Relaxed structures: C2/c Ta2O5(100) on Pmn21 Te2SO7(110)

2 cells of Ta2O5(100) on 1 of Te2SO7(110), with [010] along [001]; the film is strained by +1.8% and −5.0% in the plane and +0.9% along its normal. The learned potential PET-MAD placed the film on the substrate, for up to three pairs of terminations. DFT then relaxed up to 6 Å on each side of the interface, with the rest of the substrate held and the rest of the film rigid, and the same atoms of each slab alone.

The interface (116 O, 8 S, 24 Ta and 16 Te atoms), relaxed in r2SCAN+rVV10:
164
Lattice="4.5979 0 0 0 11.2205 0 0 0 53.76" pbc="T T F"
O 1.912 3.857 6.686
O 0.284 1.236 7.057
O 3.414 10.547 7.329
Te 0.36 3.751 7.558
S 4.249 0.351 8.011
O 0.481 5.649 8.191
O 3.874 8 8.394
Te 2.208 8.932 8.426
O 0.661 10.861 8.844
O 3.387 1.166 8.929
O 1.041 3.089 9.449
O 2.998 4.512 9.567
Te 4.505 6.619 9.724
O 1.581 7.547 9.724
O 2.766 9.852 10.015
S 1.919 3.96 10.37
Te 2.274 0.39 10.703
O 1.073 5.04 10.943
O 2.37 3.078 11.442
O 3.996 0.442 11.522
O 0.136 8.003 12.322
O 1.703 10.613 12.384
O 3.401 6.071 12.808
Te 4.58 10.686 13.185
S 4.237 7.157 13.4
O 0.418 1.233 13.799
Te 2.282 4.467 13.961
O 4.002 3.671 14.08
O 0.722 6.542 14.183
O 3.401 7.989 14.315
O 1.102 9.945 15.017
O 3.021 0.173 15.149
O 1.703 3.043 15.252
Te 4.58 2.248 15.371
O 2.716 5.481 15.533
S 1.938 10.778 15.932
Te 2.282 7.249 16.146
O 1.102 0.644 16.524
O 4.002 7.322 16.947
O 2.435 9.931 17.01
O 0.136 3.722 17.772
O 1.703 6.332 17.835
O 3.401 1.79 18.258
Te 4.58 6.405 18.636
S 4.237 2.876 18.85
O 0.418 8.172 19.25
Te 2.282 0.186 19.411
O 4.002 10.611 19.53
O 0.722 2.261 19.633
O 3.401 3.709 19.765
O 1.102 5.665 20.468
O 3.021 7.112 20.599
O 1.703 9.983 20.702
Te 4.58 9.187 20.821
O 2.716 1.201 20.983
S 1.938 6.497 21.382
Te 2.282 2.968 21.597
O 1.102 7.583 21.975
O 4.002 3.041 22.398
O 2.435 5.651 22.46
O 1.727 2.071 23.305
O 0.092 10.744 23.321
O 3.269 8.872 23.799
Te 4.591 2.146 24.087
S 4.145 9.948 24.435
O 0.408 3.969 24.628
O 3.957 6.445 24.942
Te 2.231 7.307 24.873
O 0.632 9.244 25.169
O 3.355 10.753 25.355
O 1.159 1.435 26.023
O 3.154 2.811 26.047
O 1.663 5.81 26.143
Te 4.561 5.016 26.168
O 2.622 8.165 26.556
S 1.995 2.348 26.826
O 1.234 3.53 27.28
Te 1.795 9.682 27.464
O 2.476 1.629 28.035
O 3.46 9.984 28.241
O 1.056 8.429 28.826
O 0.808 5.589 29.273
O 1.098 11.024 29.366
O 0.325 2.612 29.471
Ta 1.806 1.602 30.081
Ta 1.84 7.08 30.13
Ta 4.203 10.065 30.077
Ta 4.372 4.29 30.225
O 3.132 5.777 30.308
O 2.721 3.223 30.381
O 3.183 8.416 30.364
O 3.303 0.36 30.549
O 1.156 1.388 31.882
O 1.119 7.028 31.858
O 0.38 9.76 31.873
O 0.426 4.233 31.957
O 3.322 2.339 33.224
O 2.788 5.156 33.221
O 3.317 7.937 33.221
O 2.782 10.741 33.216
Ta 1.859 1.07 33.605
Ta 1.869 6.711 33.624
Ta 4.255 9.504 33.586
Ta 4.215 3.881 33.676
O 0.422 0.057 34.485
O 1.079 2.862 34.502
O 0.43 5.673 34.503
O 1.075 8.466 34.492
O 2.719 1.155 35.556
O 3.376 3.96 35.557
O 2.719 6.765 35.556
O 3.376 9.57 35.557
Ta 4.157 0.152 36.426
Ta 1.937 2.956 36.427
Ta 4.157 5.762 36.426
Ta 1.937 8.566 36.427
O 0.485 1.686 36.832
O 1.01 4.49 36.829
O 0.485 7.296 36.832
O 1.01 10.1 36.829
O 2.678 2.599 38.157
O 3.418 5.402 38.157
O 2.678 8.21 38.157
O 3.418 11.012 38.157
O 1.007 0.705 39.483
O 0.489 3.509 39.484
O 1.007 6.315 39.483
O 0.489 9.119 39.484
Ta 1.938 2.237 39.885
Ta 4.156 5.041 39.884
Ta 1.938 7.847 39.885
Ta 4.156 10.651 39.884
O 3.374 1.232 40.758
O 2.719 4.037 40.759
O 3.374 6.842 40.758
O 2.719 9.648 40.759
O 1.077 2.346 41.814
O 0.42 5.151 41.813
O 1.077 7.956 41.814
O 0.42 10.762 41.813
Ta 4.231 1.327 42.685
Ta 1.867 4.133 42.683
Ta 4.231 6.937 42.685
Ta 1.867 9.743 42.683
O 2.783 0.066 43.098
O 3.31 2.869 43.096
O 2.783 5.676 43.098
O 3.31 8.479 43.096
O 0.386 1.014 44.41
O 1.108 3.818 44.407
O 0.386 6.624 44.41
O 1.108 9.428 44.407
O 2.877 2.136 46.069
O 3.21 4.94 46.064
O 2.877 7.746 46.069
O 3.21 10.551 46.064
Ta 4.35 0.906 46.187
Ta 1.737 3.711 46.184
Ta 4.35 6.516 46.187
Ta 1.737 9.321 46.184
O 0.578 2.438 47.066
O 0.911 5.243 47.067
O 0.578 8.048 47.066
O 0.911 10.853 47.067

The strained slab of C2/c Ta2O5(100) alone (60 O and 24 Ta atoms), relaxed in r2SCAN+rVV10:
84
Lattice="4.5979 0 0 0 11.2205 0 0 0 32" pbc="T T F"
O 0.56 2.737 7.095
O 0.924 5.542 7.095
O 0.559 8.347 7.095
O 0.924 11.152 7.095
Ta 1.734 1.488 7.972
Ta 4.349 4.293 7.972
Ta 1.733 7.098 7.972
Ta 4.349 9.903 7.972
O 3.212 0.248 8.118
O 2.87 3.053 8.117
O 3.211 5.857 8.118
O 2.87 8.663 8.117
O 1.095 1.373 9.745
O 0.39 4.178 9.745
O 1.095 6.983 9.745
O 0.39 9.788 9.745
O 3.304 2.332 11.062
O 2.781 5.137 11.063
O 3.304 7.942 11.062
O 2.781 10.747 11.063
Ta 1.858 1.076 11.468
Ta 4.227 3.881 11.469
Ta 1.858 6.687 11.468
Ta 4.227 9.491 11.469
O 0.422 0.047 12.344
O 1.065 2.851 12.344
O 0.422 5.657 12.344
O 1.065 8.461 12.344
O 2.714 1.146 13.401
O 3.372 3.951 13.402
O 2.714 6.756 13.401
O 3.372 9.561 13.402
Ta 4.153 0.144 14.271
Ta 1.933 2.947 14.272
Ta 4.153 5.754 14.271
Ta 1.933 8.558 14.272
O 0.481 1.677 14.677
O 1.005 4.481 14.674
O 0.481 7.287 14.677
O 1.005 10.092 14.674
O 2.673 2.591 16.002
O 3.414 5.393 16.002
O 2.673 8.201 16.002
O 3.414 11.004 16.002
O 1.003 0.696 17.328
O 0.484 3.501 17.329
O 1.003 6.306 17.328
O 0.484 9.111 17.329
Ta 1.934 2.228 17.73
Ta 4.152 5.032 17.729
Ta 1.934 7.838 17.73
Ta 4.152 10.643 17.729
O 3.37 1.223 18.603
O 2.715 4.029 18.604
O 3.37 6.834 18.603
O 2.715 9.639 18.604
O 1.073 2.337 19.659
O 0.415 5.143 19.658
O 1.073 7.948 19.659
O 0.415 10.753 19.658
Ta 4.227 1.318 20.529
Ta 1.863 4.125 20.528
Ta 4.227 6.928 20.529
Ta 1.863 9.735 20.528
O 2.779 0.057 20.943
O 3.306 2.86 20.941
O 2.779 5.667 20.943
O 3.306 8.47 20.941
O 0.382 1.005 22.255
O 1.104 3.809 22.252
O 0.382 6.616 22.255
O 1.104 9.42 22.252
O 2.872 2.127 23.914
O 3.206 4.932 23.909
O 2.872 7.738 23.914
O 3.206 10.542 23.909
Ta 4.346 0.898 24.032
Ta 1.733 3.702 24.029
Ta 4.346 6.508 24.032
Ta 1.733 9.313 24.029
O 0.574 2.429 24.91
O 0.907 5.235 24.912
O 0.574 8.04 24.91
O 0.907 10.845 24.912
